Relaxed surfaces of Ba4ScNb3O12 (Im-3m)

Miller indices refer to the conventional cell with roughly a = 8.2 Å. A slab's termination, or an adsorbate's site, needn't be the most stable one. Unless it was free, the lattice is the bulk crystal's, which may come from another functional.

A (100) slab (12 Ba, 9 Nb, 36 O and 3 Sc atoms, net moment 1.4 μB), relaxed in r2SCAN with the first 20 atoms held:
60
Lattice="8.2202 0 0 0 8.2202 0 0 0 26.134" pbc="T T F"
O 4.11 4.11 12.01
O 0 0 12.128
O 4.11 0 12.069
Ba 2.055 2.055 12.069
Ba 6.165 2.055 12.069
O 0 4.11 12.069
Ba 2.055 6.165 12.069
Ba 6.165 6.165 12.069
Nb 0 0 14.124
O 2.055 0 14.124
Nb 4.11 0 14.124
O 6.165 0 14.124
O 4.11 1.996 14.124
O 0 2.055 14.124
Nb 0 4.11 14.124
O 1.996 4.11 14.124
Sc 4.11 4.11 14.124
O 6.224 4.11 14.124
O 0 6.165 14.124
O 4.11 6.224 14.124
O 0 0 7.926
O 4.11 0 8.037
O 0 4.11 8.037
Ba 1.993 1.993 8.071
Ba 6.227 1.993 8.071
O 4.11 4.11 8.054
Ba 1.993 6.227 8.071
Ba 6.227 6.227 8.071
Sc 0 0 9.998
O 2.1 0 10.002
Nb 4.11 0 9.985
O 6.12 0 10.002
O 4.11 2.03 10.002
O 0 2.1 10.002
Nb 0 4.11 9.985
O 2.03 4.11 10.002
Nb 4.11 4.11 9.983
O 6.19 4.11 10.002
O 0 6.12 10.002
O 4.11 6.19 10.002
O 0 0 16.202
O 4.11 0 16.188
Ba 2.053 2.053 16.248
Ba 6.167 2.053 16.248
O 0 4.11 16.188
O 4.11 4.11 16.217
Ba 2.053 6.167 16.248
Ba 6.167 6.167 16.248
Nb 4.11 0 18.127
Nb 0 4.11 18.127
Nb 4.11 4.11 18.128
Sc 0 0 18.202
O 4.11 2.081 18.182
O 2.081 4.11 18.182
O 6.139 4.11 18.182
O 4.11 6.139 18.182
O 2.156 0 18.251
O 6.064 0 18.251
O 0 2.156 18.251
O 0 6.064 18.251

A (100) slab (12 Ba, 9 Nb, 36 O and 3 Sc atoms, net moment 5.5 μB), relaxed in r2SCAN:
60
Lattice="8.2202 0 0 0 8.2202 0 0 0 28.1303" pbc="T T F"
O 0 0 8.035
O 4.11 0 7.982
Ba 6.306 1.808 7.98
Ba 1.914 6.412 7.98
Nb 4.11 0 9.796
O 6.23 4.056 9.789
O 1.991 4.164 9.789
Nb 0 0 9.915
Nb 0 4.11 9.927
O 6.157 0.031 10.014
O 4.198 2.007 9.956
O 8.15 2.008 9.996
O 0.07 6.213 9.996
O 4.023 6.213 9.956
O 2.064 8.189 10.014
Sc 4.11 4.11 10.072
Ba 2.038 2.019 11.934
Ba 6.183 6.202 11.934
O 0 0 11.977
Ba 6.185 2.018 12.012
O 0 4.11 12.013
O 4.11 4.11 12.04
Ba 2.035 6.202 12.012
O 4.11 0 12.058
Sc 0 0 14.065
O 2.124 0 14.065
Nb 4.11 0 14.065
O 6.096 0 14.065
O 0 2.123 14.065
O 4.11 2.068 14.065
Nb 0 4.11 14.065
O 2.067 4.11 14.065
Nb 4.11 4.11 14.065
O 6.153 4.11 14.065
O 0 6.098 14.065
O 4.11 6.152 14.065
O 4.11 0 16.072
Ba 2.035 2.018 16.118
O 0 4.11 16.117
O 4.11 4.11 16.09
Ba 6.185 6.202 16.118
O 0 0 16.153
Ba 6.183 2.019 16.196
Ba 2.038 6.202 16.196
O 2.064 0.031 18.116
O 0.07 2.008 18.134
Sc 4.11 4.11 18.059
O 8.15 6.213 18.134
O 6.157 8.189 18.116
Nb 0 0 18.215
O 4.023 2.007 18.174
Nb 0 4.11 18.203
O 4.198 6.213 18.174
Nb 4.11 0 18.335
O 1.991 4.056 18.341
O 6.23 4.164 18.341
O 0 0 20.096
O 4.11 0 20.148
Ba 1.914 1.808 20.15
Ba 6.306 6.412 20.15

A (411) slab (24 Ba, 18 Nb, 72 O and 6 Sc atoms, net moment 10.7 μB), relaxed in r2SCAN with the first 44 atoms held:
120
Lattice="11.6251 0 0 -5.8125 12.3303 0 0 0 27.4389" pbc="T T F"
O 1.495 2.701 11.775
O 4.359 2.74 11.789
O 7.266 2.74 11.789
O 10.13 2.701 11.775
O 5.813 10.295 12.218
Sc 0 4.11 12.273
Nb 5.813 4.11 12.273
Ba -2.906 10.275 12.273
O 0 10.256 12.329
Ba 2.906 10.275 12.273
O -1.495 5.519 12.771
O 1.495 5.519 12.771
O 4.359 5.48 12.758
O 7.266 5.48 12.758
Ba 0 0.685 13.242
O 2.906 0.685 13.242
Ba 5.813 0.685 13.242
O 8.719 0.685 13.242
Nb -2.906 6.85 13.242
Nb 2.906 6.85 13.242
O -1.453 8.22 13.726
O 1.453 8.22 13.726
O 4.318 8.181 13.713
O 7.307 8.181 13.713
Ba 2.906 3.425 14.211
O 5.813 3.445 14.155
Ba 8.719 3.425 14.211
Nb 0 9.59 14.211
Sc 5.813 9.59 14.211
O 0 3.405 14.266
O -4.318 10.999 14.709
O -1.453 10.96 14.695
O 1.453 10.96 14.695
O 4.318 10.999 14.709
Nb 2.906 0 15.18
Nb 8.719 0 15.18
O -2.906 6.165 15.18
Ba 0 6.165 15.18
O 2.906 6.165 15.18
Ba 5.813 6.165 15.18
O 4.318 1.331 15.65
O 7.307 1.331 15.65
O 1.453 1.37 15.664
O 10.172 1.37 15.664
O 0.003 4.225 7.525
O 5.813 4.029 7.624
Sc 5.813 5.673 8.448
O -0.005 11.946 8.449
Ba -2.76 11.741 8.506
Ba 2.769 11.739 8.508
Nb 0 5.68 8.577
O 5.804 11.877 8.578
O 4.222 6.885 8.796
O 7.403 6.885 8.797
O -1.527 6.739 8.853
O 1.527 6.739 8.854
Ba 5.815 2.131 9.182
Ba 0 2.077 9.324
O 2.89 1.972 9.449
O 8.738 1.971 9.449
Nb -2.946 8.172 9.451
Nb 2.947 8.172 9.452
O -1.569 9.566 9.64
O 1.57 9.566 9.639
O -4.35 9.63 9.819
O 4.35 9.63 9.82
Nb 5.814 10.947 10.223
Sc 0.001 10.987 10.157
O 0 4.789 10.254
Ba 2.965 4.734 10.377
Ba 8.66 4.733 10.377
O 5.812 4.86 10.361
O -4.333 12.317 10.859
O -1.535 12.296 10.858
O 1.534 12.297 10.856
O 4.332 12.317 10.863
Nb 2.909 1.357 11.274
Nb 8.717 1.356 11.275
O -2.895 7.551 11.294
O 2.895 7.551 11.294
Ba 5.812 7.6 11.341
Ba 0 7.652 11.377
Ba -2.947 8.793 16.083
Ba 2.947 8.792 16.083
O 0 8.934 16.149
Nb 0 2.731 16.167
Sc 5.813 2.756 16.185
O 5.813 8.857 16.196
O -1.431 4.129 16.602
O 1.431 4.129 16.602
O 4.33 4.188 16.631
O 7.295 4.188 16.631
Ba 5.813 11.654 17.019
Ba 0 11.739 17.066
Nb 2.925 5.495 17.247
Nb 8.7 5.495 17.247
O -2.931 11.631 17.185
O 2.931 11.631 17.185
O -1.421 6.795 17.646
O 1.422 6.795 17.646
O 4.344 6.815 17.635
O 7.281 6.815 17.635
O 0 2.166 18.024
Sc 0 8.26 17.982
O 5.813 2.125 18.113
Nb 5.812 8.251 18.136
Ba 3.008 2.049 18.165
Ba 8.617 2.049 18.165
O -4.45 9.678 18.709
O -1.389 9.705 18.663
O 1.388 9.706 18.663
O 4.449 9.677 18.71
O 2.861 4.613 18.916
O 8.765 4.612 18.916
Ba 0 4.724 18.892
Ba 5.812 4.711 18.916
Nb -2.909 10.769 18.908
Nb 2.908 10.768 18.908
O -2.871 12.238 19.94
O 2.871 12.237 19.94

A (310) slab (16 Ba, 12 Nb, 48 O and 4 Sc atoms, net moment 4.6 μB), relaxed in r2SCAN with the first 36 atoms held:
80
Lattice="8.2202 0 0 -4.1101 12.9973 0 0 0 26.1792" pbc="T T F"
Nb 0 2.599 11.149
O 1.996 2.599 11.149
Sc 4.11 2.599 11.149
O 6.224 2.599 11.149
Ba -2.055 9.098 11.149
Ba 2.055 9.098 11.149
O 4.11 11.066 11.743
O 0 4.549 11.799
O 4.11 4.605 11.818
O 0 11.048 11.799
Ba 2.055 0 12.449
Ba 6.165 0 12.449
O -2.055 6.499 12.449
Nb 0 6.499 12.449
O 2.055 6.499 12.449
Nb 4.11 6.499 12.449
O 0 1.95 13.099
O 0 8.448 13.099
O 4.11 8.392 13.08
O 4.11 1.931 13.155
Ba 2.055 3.899 13.749
Ba 6.165 3.899 13.749
O -1.996 10.398 13.749
Nb 0 10.398 13.749
O 1.996 10.398 13.749
Sc 4.11 10.398 13.749
O 0 5.867 14.343
O 4.11 5.849 14.399
O 0 12.347 14.399
O 4.11 12.403 14.417
Nb 0 1.3 15.048
O 2.055 1.3 15.048
Nb 4.11 1.3 15.048
O 6.165 1.3 15.048
Ba -2.055 7.798 15.048
Ba 2.055 7.798 15.048
O 4.11 6.024 7.958
O 0 12.582 8.113
O 4.11 12.64 8.193
O -2.087 7.792 8.522
O 2.087 7.792 8.522
Ba 2.089 1.263 8.641
Ba 6.131 1.263 8.641
Nb 4.11 7.686 8.638
Sc 0 8.024 8.711
O 4.11 3.125 9.215
O 4.11 9.778 9.196
O 0 3.238 9.301
O 0 9.811 9.386
Ba 2.151 5.04 9.725
Ba 6.069 5.04 9.725
Nb 4.11 11.616 9.721
Nb 0 11.75 9.743
O -2.062 11.755 9.918
O 2.062 11.755 9.918
O 0 7.056 10.43
O 4.11 7.175 10.473
O 4.11 0.539 10.618
O 0 0.701 10.626
O 0 3.227 15.736
O 4.11 3.232 15.66
O 0 9.746 15.665
O 4.11 9.923 15.852
Nb 4.11 5.187 16.345
Sc 0 5.319 16.298
O 2.118 5.066 16.416
O 6.102 5.066 16.416
Ba -1.994 11.723 16.429
Ba 1.994 11.723 16.429
O 0 0.72 16.903
O 4.11 0.799 16.92
O 0 7.232 16.937
O 4.11 7.065 17.056
Ba 2.064 2.579 17.488
Ba 6.156 2.579 17.488
Nb 4.11 8.892 17.486
O -2.169 9.138 17.599
O 2.169 9.138 17.599
Nb 0 9.15 17.571
O 0 10.874 18.177

A (210) slab (24 Ba, 18 Nb, 72 O and 6 Sc atoms, net moment 10.2 μB), relaxed in r2SCAN:
120
Lattice="8.2202 0 0 0 18.3809 0 0 0 26.8285" pbc="T T F"
O 8.194 2.151 7.914
O 4.117 2.105 7.999
Ba 6.289 6.595 8.126
Ba 6.152 15.736 8.11
O 2.015 12.655 8.591
O 6.168 12.95 8.619
Ba 2.036 0.698 8.928
O 6.09 3.882 8.885
O 7.988 8.44 8.904
Nb 0.122 12.97 8.935
O 4.285 17.423 8.896
O 8.007 17.426 8.868
Nb 0.081 3.639 8.981
Nb 4.111 3.61 9.024
O 2.096 3.675 9.047
O 4.233 8.377 8.968
Sc 4.113 12.971 8.98
Ba 6.187 0.968 9.558
O 4.112 5.619 9.63
O 8.175 5.551 9.557
Ba 1.971 9.897 9.624
O 8.197 14.747 9.595
Ba 6.187 10.063 9.782
O 4.137 14.725 9.758
O 4.092 11.839 10.548
O 8.205 11.794 10.452
Sc 0.031 7.371 10.578
Nb 4.075 7.374 10.557
Nb 0.04 16.646 10.597
O 2.073 16.662 10.629
Nb 4.083 16.651 10.614
O 8.14 2.836 10.738
O 6.088 7.284 10.726
O 2.128 7.418 10.748
O 6.144 16.521 10.697
O 4.199 2.891 10.751
O 8.212 0.027 11.547
Ba 2.048 4.637 11.64
Ba 6.186 4.642 11.644
O 4.124 9.157 11.617
O 8.217 9.225 11.639
Ba 6.158 13.843 11.621
Ba 2.083 13.867 11.62
O 4.142 18.36 11.583
O 2.072 11.016 12.429
O 6.144 11.036 12.434
O 0.013 15.637 12.357
Nb 0.003 1.821 12.514
O 4.088 6.356 12.498
Nb 0.008 11.005 12.481
Nb 4.101 11.012 12.482
O 4.086 15.658 12.454
Sc 4.108 1.805 12.561
O 6.218 1.832 12.586
O 1.997 1.872 12.594
O 0.014 6.357 12.554
O 0.014 12.848 13.226
O 4.097 12.866 13.307
Ba 2.054 8.281 13.433
Ba 6.164 8.262 13.396
Ba 6.17 17.441 13.403
Ba 2.06 17.482 13.426
O 8.207 3.677 13.521
O 4.124 3.695 13.602
O 2.108 14.711 14.243
O 6.107 14.671 14.235
Nb 4.118 5.538 14.348
Nb 8.211 5.531 14.347
O 4.124 10.185 14.274
O 8.198 10.187 14.331
Nb 4.113 14.721 14.315
Sc 8.218 14.738 14.268
O 8.197 0.885 14.374
O 2.034 5.506 14.394
O 6.182 5.527 14.399
O 4.124 0.906 14.471
Ba 2.047 2.699 15.208
Ba 6.193 2.676 15.209
O 4.107 7.318 15.189
O 0.014 7.386 15.212
Ba 2.075 11.901 15.185
Ba 6.158 11.906 15.188
O 0.032 16.564 15.245
O 4.102 16.516 15.281
O 2.034 0.022 16.131
O 6.238 9.125 16.08
O 1.978 9.259 16.103
O 0.089 13.652 16.077
O 4.03 13.707 16.09
Nb 4.15 18.278 16.232
O 6.183 18.261 16.199
Nb 8.193 18.273 16.214
O 8.202 4.704 16.281
Sc 4.141 9.172 16.251
Nb 8.185 9.169 16.272
O 4.095 4.749 16.377
Ba 2.077 6.479 17.046
O 0.027 1.818 17.071
O 4.087 1.796 17.234
Ba 6.081 6.645 17.205
O 0.002 10.924 17.198
O 4.064 10.991 17.272
Ba 2.076 15.574 17.27
Sc 0.003 3.572 17.848
Nb 0.001 12.933 17.805
Nb 4.191 12.904 17.847
O 6.206 12.868 17.782
Nb 4.232 3.573 17.893
O 3.878 8.103 17.924
O 0.122 8.166 17.86
O 1.98 12.661 17.944
Ba 6.146 15.845 17.901
O 0.175 17.501 17.932
O 3.897 17.497 17.96
O 2.058 3.593 18.209
O 6.126 3.888 18.237
Ba 2.042 0.807 18.718
Ba 2.179 9.948 18.702
O 0.007 14.438 18.83
O 4.084 14.391 18.915

A (110) slab (16 Ba, 12 Nb, 48 O and 4 Sc atoms, net moment 0.2 μB), relaxed in r2SCAN:
80
Lattice="8.2202 0 0 0 11.6251 0 0 0 27.4251" pbc="T T F"
O 6.189 0 7.545
O 1.927 0 7.742
Nb 4.387 0 8.045
Ba 2.084 2.775 8.127
Ba 2.084 8.85 8.127
Sc 8.191 0 8.151
O 4.043 1.456 9.267
O 4.043 10.169 9.267
O 0.042 1.45 9.429
O 3.907 4.24 9.435
O 0.15 4.253 9.43
O 0.15 7.372 9.43
O 3.907 7.385 9.435
O 0.042 10.175 9.429
Ba 6.112 5.813 10.258
Nb 4.144 2.937 10.781
O 6.195 2.938 10.834
Nb 8.183 2.988 10.775
Ba 2.039 5.813 10.775
Nb 8.183 8.637 10.775
Nb 4.144 8.688 10.781
O 6.195 8.687 10.834
Ba 2.057 0 10.906
O 2.011 2.824 10.872
O 2.011 8.801 10.872
Ba 6.188 0 10.952
O 4.133 1.482 12.183
O 8.219 4.295 12.249
O 8.219 7.33 12.249
O 4.133 10.143 12.183
O 8.181 1.421 12.312
O 4.139 4.385 12.254
O 4.139 7.24 12.254
O 8.181 10.204 12.312
O 2.004 0 13.663
Sc 4.098 0 13.743
Ba 2.06 2.893 13.694
Ba 6.17 2.919 13.731
O 2.106 5.813 13.668
Nb 4.13 5.813 13.655
Sc 8.208 5.813 13.682
Ba 2.06 8.732 13.694
Ba 6.17 8.706 13.731
Nb 0.02 0 13.77
O 6.216 0 13.757
O 6.114 5.813 13.762
O 4.071 4.392 15.113
O 4.071 7.233 15.113
O 0.029 1.427 15.171
O 4.109 1.518 15.176
O 0.022 4.331 15.242
O 0.022 7.294 15.242
O 4.109 10.107 15.176
O 0.029 10.198 15.171
Ba 2.078 5.813 16.473
Ba 6.167 5.813 16.519
Nb 0.034 2.875 16.644
O 2.085 2.875 16.591
O 6.121 2.989 16.554
O 6.121 8.636 16.554
Nb 0.034 8.75 16.644
O 2.085 8.75 16.591
Ba 6.149 0 16.65
Nb 4.072 2.824 16.65
Nb 4.072 8.801 16.65
Ba 2.001 0 17.168
O 4.26 1.56 17.995
O 8.018 1.573 17.99
O 4.152 4.363 17.996
O 4.152 7.262 17.996
O 4.26 10.065 17.995
O 8.018 10.052 17.99
O 8.153 4.356 18.158
O 8.153 7.269 18.158
Ba 6.194 3.038 19.298
Sc 4.081 5.813 19.274
Ba 6.194 8.587 19.298
Nb 0.277 5.813 19.381
O 6.037 5.813 19.684
O 2.079 5.813 19.88
